Relaxed structures from a DFT study of As on N's site in YAl3N4 (Cm)

They can include metastable forms and reference structures, such as a clean host or a free molecule. Learned potentials proposed many of the starting structures, and made any amorphous part.

A periodic cell (Al27AsN35Y9, charge -1, atomic moments summing to 0.6 μB), relaxed in r2SCAN:
72
Lattice="0 -9.8123 0 9.1326 0 5.0285 -8.6343 -4.9061 5.0669" pbc="T T T"
Y 0.108 -9.818 0.096
N 0.122 -8.123 1.348
N 0.159 -4.911 1.335
N 0.121 -1.7 1.349
Al 1.803 -8.146 2.102
Al 1.854 -4.91 2.086
Al 1.803 -1.673 2.102
Al -1.334 -8.17 2.448
Al -1.335 -1.647 2.449
Al -1.313 -4.909 2.461
Al 4.166 -9.817 2.694
N -1.205 -9.813 3.419
N -1.179 -6.537 3.42
N 4.738 -4.913 3.392
N -1.181 -3.28 3.42
N 4.721 -8.09 3.518
N 4.714 -1.739 3.521
N 1.233 -8.15 3.943
N -4.756 -6.545 3.902
N -4.757 -3.269 3.904
N 1.232 -1.663 3.944
N -4.599 -9.812 4.023
N 1.282 -4.907 3.951
N 7.314 -9.811 4.051
Al 0.409 -9.813 4.438
Al 6.332 -4.908 4.416
Al -5.548 -11.425 4.5
Al -5.548 -8.203 4.501
Al 6.346 -8.184 4.47
Al 0.396 -6.53 4.491
Al -5.551 -4.908 4.463
Al 0.396 -3.285 4.49
Al 6.343 -1.632 4.469
Y -2.8 -12.918 4.836
Y -2.8 -6.726 4.828
Y 3.159 -11.404 5.028
Y 3.161 -8.22 5.026
Y 3.232 -4.906 4.992
Y -2.65 -9.82 5.085
N 3.381 -6.532 6.336
N 3.381 -3.281 6.338
N -2.532 -11.467 6.391
N -2.532 -8.174 6.391
N -6.018 -4.908 6.444
N -5.81 -11.454 6.533
N 0.119 -9.815 6.495
N 3.381 -9.811 6.453
N -5.811 -8.178 6.534
N 6.042 -8.169 6.54
N 0.257 -6.598 6.526
As -2.562 -4.921 6.476
N 6.045 -4.907 6.484
N 0.255 -3.22 6.525
N 6.042 -1.643 6.539
Al -0.828 -11.479 7.121
Al -0.829 -8.151 7.122
Al 5.049 -6.539 7.063
Al 5.05 -3.273 7.065
Al 5.075 -9.811 7.157
Al -0.393 -4.907 7.285
Al -4.002 -11.461 7.52
Al 1.875 -9.813 7.495
Al -4.003 -8.176 7.518
Al 1.968 -6.592 7.492
Al 1.967 -3.225 7.492
N 1.899 -4.908 8.4
N 2.007 -11.424 8.495
N 2.006 -8.204 8.497
N -1.413 -11.447 8.99
N -1.415 -8.178 8.991
Y 0.492 -11.439 10.073
Y 0.489 -8.195 10.074

A periodic cell (Al27AsN35Y9, charge +1, atomic moments summing to 0.8 μB), relaxed in r2SCAN:
72
Lattice="0 -9.8123 0 9.1326 0 5.0285 -8.6343 -4.9061 5.0669" pbc="T T T"
Y -0.058 -6.613 0.036
Y -0.044 -3.307 0.041
Y -0.034 -0.051 0.058
N 0.416 -1.684 1.293
N 0.09 -8.239 1.419
N 0.154 -4.967 1.353
Al 2.091 -1.668 2.018
Al 1.796 -8.192 2.127
Al 1.855 -4.947 2.083
Al 4.399 -9.727 2.494
Al -1.386 -8.264 2.517
Al -1.305 -4.941 2.491
Al -0.383 -1.656 2.86
N 4.777 -4.917 3.304
N -1.002 -3.309 3.425
N 4.607 -1.571 3.373
N 4.657 -8.129 3.504
N -1.234 -6.603 3.471
N -1.183 -9.92 3.576
N -4.804 -3.28 3.793
N 1.207 -11.448 3.946
N -4.543 -9.925 4.021
N 1.276 -8.186 4.011
N -4.655 -6.576 3.995
N 1.298 -4.989 3.969
N 7.165 -3.249 3.973
Y -2.834 -12.195 4.065
Al 6.329 -4.927 4.415
Al -5.616 -11.47 4.517
Al -5.501 -8.235 4.501
Al 6.294 -8.21 4.473
Al 0.383 -6.575 4.511
Al -5.521 -4.893 4.499
Al 6.231 -1.635 4.479
Al 0.424 -9.745 4.649
Al 0.449 -3.42 4.651
Y 3.263 -5.061 4.926
Y -2.734 -6.367 5.031
Y 3.189 -8.213 5.125
Y 3.192 -1.665 5.08
Y -2.648 -9.635 5.236
As -2.551 -4.086 6.1
N 3.194 -3.434 6.24
N -2.55 -11.534 6.277
N 3.371 -6.567 6.439
N 5.663 -1.729 6.358
N -5.856 -14.68 6.536
N -5.844 -11.494 6.534
N 3.251 -9.852 6.458
N 6.003 -8.259 6.533
N -5.729 -8.246 6.523
N -2.516 -7.937 6.452
N 6.021 -4.96 6.491
N 0.032 -9.786 6.579
N 0.18 -6.538 6.564
N 0.25 -3.239 6.608
Al 4.883 -3.402 6.92
Al -0.855 -11.509 7.142
Al 4.996 -9.899 7.124
Al -0.842 -8.079 7.214
Al 5.071 -6.598 7.151
Al -0.607 -4.881 7.236
Al -4.045 -11.502 7.443
Al -4.02 -8.136 7.513
Al 1.798 -9.833 7.566
Al 1.927 -6.569 7.574
Al 1.938 -3.302 7.567
N 1.94 -11.459 8.533
N 1.959 -4.939 8.547
N 1.992 -8.223 8.555
N -1.456 -11.487 8.987
N -1.447 -4.939 9.013

A periodic cell (Al27AsN35Y9, charge +3, atomic moments summing to 0.7 μB), relaxed in r2SCAN:
72
Lattice="0 -9.8123 0 9.1326 0 5.0285 -8.6343 -4.9061 5.0669" pbc="T T T"
Y -0.034 -3.31 0.019
Y -0.045 -6.62 0.074
Y -0.056 -0.067 0.092
N 0.377 -1.711 1.325
N 0.06 -8.256 1.445
N 0.141 -4.946 1.364
Al 2.069 -1.686 2.014
Al 1.764 -8.207 2.143
Al 1.842 -4.939 2.089
Al 4.326 -9.706 2.501
Al -1.414 -8.264 2.549
Al -1.32 -4.935 2.484
Al -0.35 -1.67 2.922
N 4.845 -4.936 3.179
N 4.62 -1.543 3.342
N 4.664 -8.144 3.495
N -1.271 -6.587 3.497
N -1.062 -3.326 3.528
N -1.231 -9.944 3.624
Y -2.894 -11.977 3.744
N -4.76 -3.311 3.825
N 7.161 -3.234 3.945
N 1.224 -11.455 3.973
N -4.486 -9.943 4.042
N 1.267 -8.195 4.026
N -4.619 -6.567 4.003
N 1.321 -4.988 3.976
Al 6.365 -4.933 4.376
Al -5.617 -11.479 4.542
Al -5.473 -8.229 4.509
Al 6.307 -8.2 4.483
Al 0.386 -6.57 4.504
Al -5.554 -4.917 4.492
Al 6.24 -1.628 4.453
Al 0.41 -9.744 4.66
Al 0.478 -3.425 4.667
Y 3.303 -5.061 4.882
Y 3.183 -8.191 5.134
Y -2.724 -6.238 5.067
Y 3.204 -1.659 5.084
Y -2.624 -9.71 5.41
As -2.548 -3.861 6.154
N 3.197 -3.445 6.219
N -2.544 -11.839 6.258
N 3.237 -9.839 6.445
N -2.528 -7.885 6.385
N 3.38 -6.534 6.422
N 5.675 -1.731 6.381
N -5.865 -11.509 6.534
N 5.991 -8.258 6.522
N -5.738 -8.246 6.521
N 0.164 -6.513 6.546
N 6.023 -4.963 6.452
N -5.882 -4.882 6.519
N -0.025 -9.789 6.584
N 0.287 -3.23 6.609
Al 4.874 -3.463 6.898
Al 4.971 -9.85 7.109
Al -0.764 -11.533 7.179
Al -0.857 -8.035 7.195
Al 5.082 -6.59 7.15
Al -0.504 -4.853 7.256
Al -4.11 -11.539 7.439
Al -4.029 -8.104 7.471
Al 1.804 -9.823 7.574
Al 1.936 -6.557 7.557
Al 1.967 -3.293 7.573
N 1.951 -11.453 8.541
N 2.021 -8.21 8.54
N 1.921 -4.932 8.549
N -1.427 -11.499 8.97
N -1.449 -4.922 8.954

A periodic cell (Al27AsN35Y9, charge +6), relaxed in r2SCAN:
72
Lattice="0 -9.8123 0 9.1326 0 5.0285 -8.6343 -4.9061 5.0669" pbc="T T T"
Y -0.008 -6.518 0.038
Y -0.01 -3.291 0.034
N 0.167 -8.139 1.406
N 0.148 -4.903 1.41
N 0.164 -1.675 1.407
N 2.695 -9.808 1.646
Al 1.858 -4.903 2.097
Al 1.814 -8.041 2.2
Al 1.813 -1.767 2.199
Al -1.308 -11.415 2.502
Al -1.305 -8.213 2.5
Al -1.3 -4.905 2.537
Al 4.348 -9.815 2.729
N 4.801 -8.193 3.392
N 4.801 -1.625 3.395
N -1.102 -9.812 3.48
N -1.309 -6.576 3.52
N 4.693 -4.91 3.477
N -1.312 -3.238 3.529
N -4.665 -9.807 3.956
N 1.249 -4.903 3.973
N 1.42 -8.133 4.062
N -4.712 -6.315 4.12
N -4.708 -3.482 4.113
N 1.417 -1.671 4.06
Al 6.445 -8.199 4.423
Al 0.414 -6.565 4.425
Al 0.417 -3.241 4.422
Al 6.444 -1.613 4.424
Al 0.498 -9.809 4.537
Al 6.334 -4.905 4.465
Al -5.546 -11.432 4.555
Al -5.549 -8.188 4.557
Y -2.697 -9.821 4.966
Y 3.17 -4.909 5.019
Y 3.388 -8.072 5.145
Y 3.381 -1.745 5.146
Y -8.364 -4.908 5.191
As -4.699 -4.895 5.323
Y -2.359 -6.438 5.428
Y -2.331 -3.389 5.458
N 3.373 -9.814 6.332
N -0.014 -13.03 6.444
N -2.57 -11.412 6.394
N -2.577 -8.222 6.387
N -0.02 -6.592 6.439
N 0.149 -9.809 6.548
N 6.067 -8.212 6.484
N 6.112 -4.904 6.541
N 6.066 -1.601 6.49
N -5.8 -11.44 6.55
N -5.801 -8.181 6.552
N 3.478 -6.395 6.64
N 3.474 -3.425 6.639
Al 5.071 -9.813 7.131
Al 5.358 -6.573 7.105
Al 5.352 -3.237 7.119
Al -0.866 -11.325 7.189
Al -0.872 -8.293 7.183
Al 1.741 -12.896 7.404
Al 1.741 -6.733 7.402
Al -0.179 -4.909 7.421
Al -4.056 -11.41 7.503
Al 1.909 -9.814 7.504
Al -4.057 -8.22 7.503
Al 3.495 -4.91 7.93
N 1.626 -4.91 8.093
N 2.01 -11.441 8.498
N 2.009 -8.187 8.497
N -1.421 -11.428 9.012
N -1.425 -8.194 9.009
N -1.259 -4.906 8.971

A periodic cell (Al27AsN35Y9, charge +5, atomic moments summing to 0.6 μB), relaxed in r2SCAN:
72
Lattice="0 -9.8123 0 9.1326 0 5.0285 -8.6343 -4.9061 5.0669" pbc="T T T"
Y 0.003 -6.527 0.037
Y 0.002 -3.286 0.036
N 0.176 -8.152 1.403
N 0.165 -4.906 1.399
N 0.173 -1.661 1.403
N 2.743 -9.811 1.655
Al 1.868 -4.905 2.099
Al 1.829 -8.069 2.196
Al 1.827 -1.741 2.196
Al -1.301 -11.417 2.505
Al -1.299 -8.208 2.504
Al -1.285 -4.905 2.524
Al 4.509 -9.812 2.69
N 4.8 -8.181 3.428
N 4.8 -1.628 3.432
N -1.117 -9.812 3.486
N -1.284 -6.562 3.506
N 4.705 -4.906 3.472
N -1.286 -3.25 3.507
N -4.665 -9.81 3.969
N 1.267 -4.904 3.977
N 1.403 -1.664 4.048
N 1.407 -8.144 4.05
N -4.736 -6.319 4.096
N -4.727 -3.489 4.097
Al 0.42 -6.569 4.433
Al 0.419 -3.242 4.433
Al 0.483 -9.812 4.538
Al 6.442 -8.193 4.454
Al 6.343 -4.905 4.468
Al 6.441 -1.618 4.457
Al -5.547 -11.442 4.552
Al -5.549 -8.181 4.551
Y -2.7 -9.81 4.994
Y 3.186 -4.909 5.015
Y 3.362 -8.087 5.142
Y 3.354 -1.732 5.142
Y -8.391 -4.907 5.162
As -4.693 -4.906 5.312
Y -2.372 -6.405 5.411
Y -2.375 -3.406 5.414
N 3.374 -9.817 6.349
N 0.018 -12.995 6.436
N -2.568 -11.42 6.4
N -2.571 -8.201 6.401
N 0.017 -6.627 6.436
N 0.14 -9.811 6.55
N 6.063 -8.204 6.508
N 6.112 -4.906 6.541
N 6.063 -1.61 6.513
N -5.794 -11.45 6.555
N -5.795 -8.172 6.555
N 3.464 -6.396 6.624
N 3.463 -3.425 6.625
Al 5.072 -9.813 7.145
Al 5.335 -6.567 7.118
Al 5.334 -3.246 7.124
Al -0.869 -11.343 7.181
Al -0.871 -8.28 7.181
Al 1.719 -12.911 7.402
Al 1.718 -6.716 7.4
Al -0.307 -4.906 7.361
Al -4.039 -11.419 7.512
Al 1.897 -9.813 7.507
Al -4.04 -8.204 7.513
Al 3.456 -4.909 7.921
N 1.588 -4.907 8.075
N 2.011 -11.446 8.495
N 2.009 -8.181 8.493
N -1.412 -11.43 9.022
N -1.413 -8.192 9.023
N -1.267 -4.906 9.028

A periodic cell (Al27AsN35Y9), relaxed in r2SCAN:
72
Lattice="0 -9.8123 0 9.1326 0 5.0285 -8.6343 -4.9061 5.0669" pbc="T T T"
Y 0.025 -0.001 0.017
N 0.214 -4.908 1.268
N 0.153 -8.158 1.355
N 0.155 -1.659 1.353
Al 1.86 -8.191 2.11
Al 1.894 -4.905 2.054
Al 1.861 -1.621 2.108
Al -1.41 -7.987 2.333
Al -1.408 -1.83 2.328
Al -1.281 -4.907 2.387
Al 4.623 -3.135 2.551
N -1.15 -6.465 3.373
N 4.742 -4.903 3.36
N -1.149 -3.35 3.371
N 4.723 -8.25 3.458
N 4.726 -1.552 3.456
As -1.61 -9.818 3.756
N -4.846 -9.807 3.905
N -4.594 -6.527 3.945
N 1.329 -4.904 3.912
N -4.594 -3.282 3.945
N 1.35 -8.179 3.989
N 1.35 -1.629 3.986
Al -5.555 -11.514 4.401
Al 6.342 -8.19 4.441
Al -5.56 -8.105 4.398
Al 0.437 -6.535 4.431
Al 6.348 -4.904 4.44
Al 0.437 -3.274 4.429
Al 6.342 -1.618 4.439
Al -5.492 -4.905 4.467
Al 0.538 -9.81 4.689
Y -2.623 -12.993 4.992
Y -2.623 -6.615 4.995
Y 3.238 -4.907 4.989
Y 3.276 -11.441 5.089
Y 3.276 -8.184 5.092
Y -3.478 -9.815 5.647
N -2.587 -4.899 6.306
N 3.402 -9.815 6.402
N 5.985 -8.114 6.415
N 3.349 -6.495 6.378
N 3.346 -3.317 6.378
N 5.985 -1.697 6.411
N -5.743 -11.452 6.518
N -2.545 -11.512 6.496
N -5.739 -8.173 6.516
N -2.551 -8.108 6.49
N 0.102 -6.527 6.465
N -5.823 -4.905 6.507
N 6.043 -4.904 6.457
N 0.102 -3.281 6.463
N 0.216 -9.808 6.647
Al -0.825 -11.43 7.135
Al -0.829 -8.189 7.132
Al 5.052 -6.498 7.097
Al -0.891 -4.903 7.09
Al 5.05 -3.31 7.096
Al 5.125 -9.812 7.184
Al 1.848 -6.499 7.455
Al -4.037 -4.901 7.453
Al 1.847 -3.308 7.457
Al -4.01 -11.576 7.611
Al 1.975 -9.812 7.563
N 1.988 -11.512 8.449
N 1.985 -8.11 8.444
N 1.999 -4.904 8.487
N -1.421 -11.453 9.019
N -1.418 -8.17 9.016
N -1.388 -4.903 8.983
Y 0.517 -11.465 10.048
Y 0.519 -8.164 10.046

A periodic cell (Al27AsN35Y9, charge +2), relaxed in r2SCAN:
72
Lattice="0 -9.8123 0 9.1326 0 5.0285 -8.6343 -4.9061 5.0669" pbc="T T T"
Y 0.111 -6.779 0.065
Y -0.013 -0.114 0.058
N 0.195 -1.869 1.241
N 0.117 -5.074 1.293
N -0.043 -8.375 1.699
Al 1.822 -4.945 2.065
Al -1.43 -1.942 2.146
Al 1.886 -1.725 2.086
Al 1.947 -8.21 2.234
Al -1.745 -7.657 2.305
Al -1.321 -4.847 2.447
As -0.817 -9.615 3.003
N 4.755 -1.674 3.314
N 4.718 -8.182 3.356
N 4.737 -4.951 3.438
N -1.195 -3.238 3.42
N -1.261 -6.372 3.504
N 1.234 -4.882 3.913
N -4.547 -9.809 3.971
N -4.65 -6.488 3.992
N -4.63 -3.265 3.981
N 1.415 -1.65 3.994
N 1.448 -8.105 4.082
Al 6.344 -1.658 4.349
Al 6.335 -8.156 4.355
Al -5.483 -11.439 4.486
Al -5.478 -8.165 4.478
Al 0.407 -6.511 4.506
Al -5.554 -4.872 4.513
Al 6.344 -4.925 4.469
Al 0.423 -3.23 4.47
Al 0.799 -9.79 4.764
Y -2.558 -9.838 4.989
Y 3.16 -4.84 4.974
Y -2.684 -3.274 5.047
Y 3.381 -1.652 5.03
Y 3.412 -8.079 5.135
Y -2.736 -6.549 5.116
N -2.535 -11.423 6.389
N 3.349 -9.816 6.363
N -2.55 -8.279 6.364
N 5.82 -8.033 6.378
N 3.274 -6.382 6.403
N -2.554 -4.889 6.406
N 3.323 -3.268 6.401
N 5.952 -1.675 6.391
N -5.869 -11.496 6.513
N -5.8 -8.245 6.508
N 0.075 -6.53 6.523
N -5.877 -4.923 6.541
N 6.032 -4.868 6.513
N 0.104 -3.253 6.503
N 0.16 -9.81 6.577
Al 5.057 -9.806 7.118
Al -0.853 -8.181 7.129
Al -0.848 -4.884 7.137
Al 5.006 -3.29 7.135
Al -0.83 -11.446 7.163
Al 4.926 -6.367 7.158
Al -4.042 -11.446 7.473
Al 1.931 -9.81 7.523
Al -4.032 -8.256 7.473
Al 1.832 -6.492 7.508
Al -4.056 -4.917 7.48
Al 1.855 -3.247 7.495
N 2.084 -8.151 8.433
N 2.014 -11.415 8.522
N 1.938 -4.848 8.545
N -1.323 -11.452 9.049
N -1.406 -8.191 8.986
N -1.401 -4.896 9.019
Y 0.563 -8.381 9.96

A periodic cell (Al27AsN35Y9, charge +4), relaxed in r2SCAN:
72
Lattice="0 -9.8123 0 9.1326 0 5.0285 -8.6343 -4.9061 5.0669" pbc="T T T"
Y 0.107 -6.627 0.08
Y 0.108 -3.177 0.083
N 0.086 -4.903 1.294
N -0.001 -8.346 1.622
N 0.001 -1.457 1.623
Al 1.797 -4.903 2.087
Al 2.014 -8.155 2.222
Al -1.719 -7.785 2.198
Al -1.717 -2.017 2.203
Al 2.014 -1.65 2.222
Al -1.352 -4.903 2.483
As -0.363 -9.807 2.811
N 4.727 -8.139 3.283
N 4.73 -1.671 3.283
N -1.256 -6.55 3.454
N 4.74 -4.906 3.463
N -1.255 -3.257 3.453
N 1.166 -4.903 3.915
N -4.529 -9.81 3.983
N -4.673 -6.518 4.01
N -4.673 -3.289 4.009
N 1.482 -8.098 4.082
N 1.481 -1.707 4.082
Al 6.327 -8.147 4.292
Al 6.328 -1.659 4.293
Al -5.489 -11.437 4.495
Al -5.49 -8.184 4.495
Al 0.406 -6.559 4.514
Al -5.571 -4.904 4.531
Al 6.359 -4.903 4.5
Al 0.406 -3.247 4.514
Y -2.423 -9.812 4.907
Al 1.016 -9.809 4.88
Y 3.112 -4.907 4.971
Y -2.745 -13.062 5.094
Y 3.463 -8.09 5.098
Y -2.746 -6.56 5.096
Y 3.463 -1.721 5.096
N -2.538 -11.331 6.349
N 3.197 -9.813 6.335
N -2.537 -8.293 6.35
N 5.805 -8.122 6.386
N 3.279 -6.45 6.416
N -2.555 -4.905 6.374
N 3.28 -3.362 6.413
N 5.807 -1.684 6.388
N -5.88 -11.43 6.513
N -5.881 -8.188 6.515
N 0.076 -6.55 6.516
N 0.076 -3.258 6.517
N 0.137 -9.811 6.568
N -5.861 -4.903 6.565
N 6.023 -4.904 6.553
Al 4.941 -9.811 7.133
Al -0.856 -4.904 7.084
Al -0.842 -11.433 7.16
Al -0.841 -8.188 7.16
Al 4.921 -6.413 7.188
Al 4.922 -3.392 7.186
Al -4.032 -11.369 7.453
Al -4.032 -8.254 7.454
Al 1.824 -6.542 7.501
Al -4.039 -4.905 7.465
Al 1.826 -3.27 7.501
Al 1.853 -9.813 7.588
N 2.006 -11.448 8.532
N 2.003 -8.179 8.533
N 1.938 -4.907 8.536
N -1.452 -4.903 8.965
N -1.334 -11.453 9.052
N -1.334 -8.165 9.053
Y 0.42 -4.901 10.018

A periodic cell (Al27AsN35Y9, charge -2), relaxed in r2SCAN:
72
Lattice="0 -9.8123 0 9.1326 0 5.0285 -8.6343 -4.9061 5.0669" pbc="T T T"
Y 0.096 -0.031 0.053
N 0.07 -4.87 1.255
N 0.069 -8.185 1.356
N 0.146 -1.657 1.433
Al 1.832 -8.125 2.044
Al 1.782 -4.923 1.992
Al 1.869 -1.629 2.133
Al -1.431 -8.045 2.397
Al -1.343 -4.906 2.432
Al -1.428 -1.819 2.387
Al 5.199 -6.649 3.18
N -1.14 -6.488 3.377
N 4.886 -4.678 3.371
N -1.178 -3.352 3.432
N 4.944 -8.481 3.494
N 4.769 -1.525 3.462
As -1.703 -9.861 3.917
N -4.833 -9.819 3.929
N 1.356 -8.176 3.938
N -4.616 -6.53 3.914
N 1.312 -4.923 3.864
N 7.156 -6.564 3.992
N -4.612 -3.266 3.953
N 1.38 -1.644 4.007
Al -5.649 -11.506 4.335
Al -5.557 -8.119 4.374
Al 0.443 -6.548 4.426
Al -5.487 -4.907 4.441
Al 0.45 -3.296 4.431
Al 6.375 -1.623 4.456
Al 6.422 -8.334 4.588
Al 6.375 -4.826 4.563
Al 0.559 -9.807 4.657
Y 3.314 -5.011 4.841
Y -2.65 -6.663 4.938
Y 3.353 -8.101 4.955
Y -2.651 -12.968 5.057
Y 3.323 -1.647 5.102
Y -3.695 -9.94 5.885
N -6.125 -11.415 6.217
N -2.56 -4.947 6.253
N 3.365 -3.382 6.34
N 3.414 -9.771 6.368
N -2.575 -8.156 6.42
N 3.255 -6.515 6.416
N 0.109 -3.321 6.442
N 5.981 -1.707 6.42
N -5.778 -8.174 6.504
N 5.993 -8.163 6.494
N 0.079 -6.554 6.456
N -5.835 -4.898 6.492
N 6.038 -4.886 6.521
N -2.514 -11.525 6.62
N 0.219 -9.792 6.614
Al 4.984 -6.511 7.025
Al -0.749 -11.439 7.125
Al -0.862 -8.212 7.105
Al -0.881 -4.934 7.076
Al 5.022 -3.326 7.112
Al 5.091 -9.808 7.203
Al -3.996 -4.933 7.424
Al 1.861 -3.353 7.392
Al 1.963 -9.787 7.496
Al 1.81 -6.517 7.458
Al -3.955 -7.957 7.611
N 1.927 -11.516 8.319
N 1.976 -8.135 8.453
N 2.003 -4.904 8.483
N -1.369 -8.146 9.009
N -1.275 -4.977 9.004
Y 0.558 -11.46 10.056
Y 0.534 -8.123 10.064

A periodic cell (Al27AsN35Y9, charge -1, atomic moments summing to 0.6 μB), relaxed in r2SCAN:
72
Lattice="0 -9.8123 0 9.1326 0 5.0285 -8.6343 -4.9061 5.0669" pbc="T T T"
Y 0.047 -0.016 0.035
N 0.195 -4.909 1.273
N 0.149 -8.172 1.364
N 0.151 -1.666 1.382
Al 1.866 -8.182 2.112
Al 1.881 -4.917 2.052
Al 1.864 -1.632 2.122
Al -1.406 -8.014 2.35
Al -1.421 -1.84 2.345
Al -1.289 -4.915 2.4
Al 4.555 -6.679 2.719
N 4.799 -4.802 3.344
N -1.137 -6.482 3.37
N -1.167 -3.358 3.393
N 4.79 -8.367 3.46
N 4.75 -1.552 3.465
As -1.645 -9.848 3.817
N -4.828 -9.816 3.92
N 1.308 -4.899 3.905
N -4.591 -3.291 3.946
N 1.322 -8.211 3.987
N 7.225 -6.551 3.989
N -4.595 -6.534 3.951
N 1.359 -1.644 3.999
Al -5.564 -11.52 4.387
Al -5.553 -8.117 4.399
Al 0.449 -6.548 4.428
Al 6.364 -4.89 4.448
Al 0.435 -3.281 4.439
Al 6.36 -1.623 4.447
Al 6.362 -8.22 4.455
Al -5.486 -4.912 4.47
Al 0.541 -9.832 4.697
Y 3.255 -4.954 4.92
Y -2.638 -12.992 5.031
Y 3.281 -8.148 5.035
Y -2.623 -6.628 4.971
Y 3.297 -1.647 5.098
Y -3.527 -9.849 5.738
N -2.566 -4.929 6.29
N 3.395 -9.809 6.394
N 5.998 -8.132 6.432
N 3.342 -6.501 6.413
N 3.349 -3.345 6.371
N 5.982 -1.705 6.414
N -5.788 -11.448 6.463
N -5.742 -8.175 6.516
N -2.537 -8.11 6.469
N 0.112 -6.538 6.468
N -5.822 -4.916 6.51
N 6.053 -4.913 6.466
N 0.086 -3.283 6.469
N -2.603 -11.544 6.589
N 0.199 -9.821 6.652
Al -0.826 -8.193 7.133
Al 5.043 -6.51 7.093
Al -0.879 -4.919 7.092
Al 5.04 -3.332 7.095
Al -0.856 -11.438 7.163
Al 5.102 -9.809 7.185
Al -4.016 -4.934 7.442
Al 1.854 -3.325 7.441
Al 1.964 -9.813 7.545
Al 1.857 -6.506 7.46
Al -3.981 -8.008 7.616
N 1.984 -11.519 8.423
N 1.986 -8.123 8.456
N 2.002 -4.907 8.498
N -1.388 -8.161 9.018
N -1.348 -4.926 8.99
Y 0.546 -11.47 10.059
Y 0.533 -8.164 10.061

A periodic cell (Al27AsN35Y9, charge +1, atomic moments summing to 0.7 μB), relaxed in r2SCAN:
72
Lattice="0 -9.8123 0 9.1326 0 5.0285 -8.6343 -4.9061 5.0669" pbc="T T T"
Y 0.015 -9.813 0.015
N 0.207 -4.908 1.271
N 0.143 -8.159 1.362
N 0.14 -1.657 1.36
Al 1.849 -8.199 2.109
Al 1.884 -4.904 2.061
Al 1.847 -1.612 2.106
Al -1.424 -7.956 2.315
Al -1.425 -1.859 2.315
Al -1.292 -4.908 2.383
Al 4.621 -6.688 2.568
Al 4.619 -3.118 2.572
N -1.16 -6.46 3.379
N 4.744 -4.902 3.354
N -1.161 -3.355 3.378
N 4.715 -8.259 3.475
N 4.715 -1.545 3.475
As -1.652 -9.824 3.728
N -4.708 -9.808 3.867
N -4.588 -6.515 3.939
N 1.327 -4.903 3.919
N -4.589 -3.292 3.938
N 1.302 -11.423 3.993
N 1.306 -8.196 3.995
Al -5.525 -11.532 4.394
Al 6.345 -8.19 4.442
Al -5.526 -8.087 4.394
Al 0.422 -6.527 4.442
Al 6.356 -4.904 4.442
Al 0.421 -3.283 4.441
Al 6.343 -1.618 4.441
Al -5.491 -4.905 4.471
Al 0.544 -9.809 4.737
Y -2.63 -13.011 5.001
Y -2.629 -6.603 5.002
Y 3.244 -4.908 4.993
Y 3.246 -11.451 5.086
Y 3.251 -8.176 5.089
Y -3.526 -9.811 5.756
N -2.589 -4.901 6.322
N 3.382 -9.816 6.395
N 5.98 -8.119 6.408
N 3.348 -6.499 6.376
N 6.038 -4.904 6.449
N 3.345 -3.316 6.375
N 5.98 -1.693 6.406
N -2.553 -11.512 6.502
N -5.735 -11.445 6.512
N -5.736 -8.176 6.51
N -2.557 -8.106 6.499
N 0.103 -6.533 6.479
N -5.832 -4.905 6.514
N 0.102 -3.274 6.478
N 0.191 -9.808 6.654
Al -0.838 -11.441 7.147
Al 5.123 -9.813 7.106
Al -0.84 -8.178 7.145
Al 5.051 -6.496 7.092
Al -0.889 -4.903 7.102
Al 5.049 -3.313 7.091
Al 1.939 -9.811 7.536
Al 1.858 -6.501 7.461
Al -4.045 -4.901 7.461
Al 1.856 -3.307 7.463
N 2.021 -11.485 8.448
N 2.022 -8.137 8.446
N 2.001 -4.905 8.495
N -1.411 -11.454 9.025
N -1.411 -8.166 9.023
N -1.393 -4.904 8.986
Y 0.536 -11.461 10.048
Y 0.537 -8.168 10.044

A periodic cell (Al27AsN35Y9, charge +3, atomic moments summing to 0.7 μB), relaxed in r2SCAN:
72
Lattice="0 -9.8123 0 9.1326 0 5.0285 -8.6343 -4.9061 5.0669" pbc="T T T"
Y 0.119 -6.706 0.067
N 0.105 -4.991 1.286
N 0.127 -1.681 1.408
N -0.025 -8.374 1.663
Al 1.814 -4.924 2.069
Al 1.93 -1.68 2.146
Al 1.995 -8.188 2.228
Al -1.567 -1.983 2.166
Al -1.736 -7.723 2.269
Al -1.331 -4.875 2.465
As -0.644 -9.687 2.916
N 4.72 -8.162 3.321
N 4.748 -1.675 3.295
N 4.742 -4.929 3.443
N -1.222 -3.25 3.438
N -1.248 -6.454 3.48
N 1.209 -4.891 3.909
N -4.531 -9.812 3.972
N -4.65 -6.504 3.994
N -4.646 -3.275 3.988
N 1.448 -1.671 4.036
N 1.468 -8.106 4.075
Al 6.331 -8.157 4.325
Al 6.335 -1.659 4.321
Al -5.483 -11.438 4.486
Al -5.476 -8.174 4.481
Al 0.415 -6.532 4.508
Al -5.552 -4.888 4.514
Al 6.356 -4.919 4.476
Al 0.42 -3.238 4.49
Al 0.878 -9.798 4.799
Y -2.495 -9.827 4.95
Y -8.537 -8.236 5.02
Y 3.142 -4.87 4.965
Y -2.714 -13.078 5.072
Y 3.444 -8.084 5.122
Y -2.734 -6.551 5.109
Y 3.427 -1.688 5.057
N -2.534 -11.381 6.367
N 3.289 -9.818 6.353
N -2.543 -8.284 6.351
N 5.82 -8.081 6.383
N 3.284 -6.411 6.399
N -2.551 -4.896 6.391
N 3.308 -3.313 6.4
N 5.89 -1.687 6.383
N -5.873 -11.466 6.509
N -5.843 -8.215 6.503
N 0.079 -6.542 6.517
N -5.864 -4.913 6.545
N 6.037 -4.886 6.525
N 0.094 -3.256 6.507
N 0.145 -9.811 6.564
Al 5.002 -9.814 7.116
Al -0.848 -8.185 7.141
Al -0.848 -4.894 7.111
Al -0.833 -11.442 7.161
Al 4.928 -6.387 7.166
Al 4.971 -3.337 7.153
Al -4.035 -11.409 7.459
Al 1.895 -9.812 7.542
Al -4.034 -8.254 7.455
Al 1.836 -6.515 7.493
Al -4.046 -4.914 7.47
Al 1.847 -3.259 7.492
N 2.013 -11.429 8.52
N 2.056 -8.163 8.466
N 1.948 -4.876 8.53
N -1.325 -11.459 9.05
N -1.367 -8.181 9.016
N -1.418 -4.902 8.994
Y 0.468 -4.96 10.073
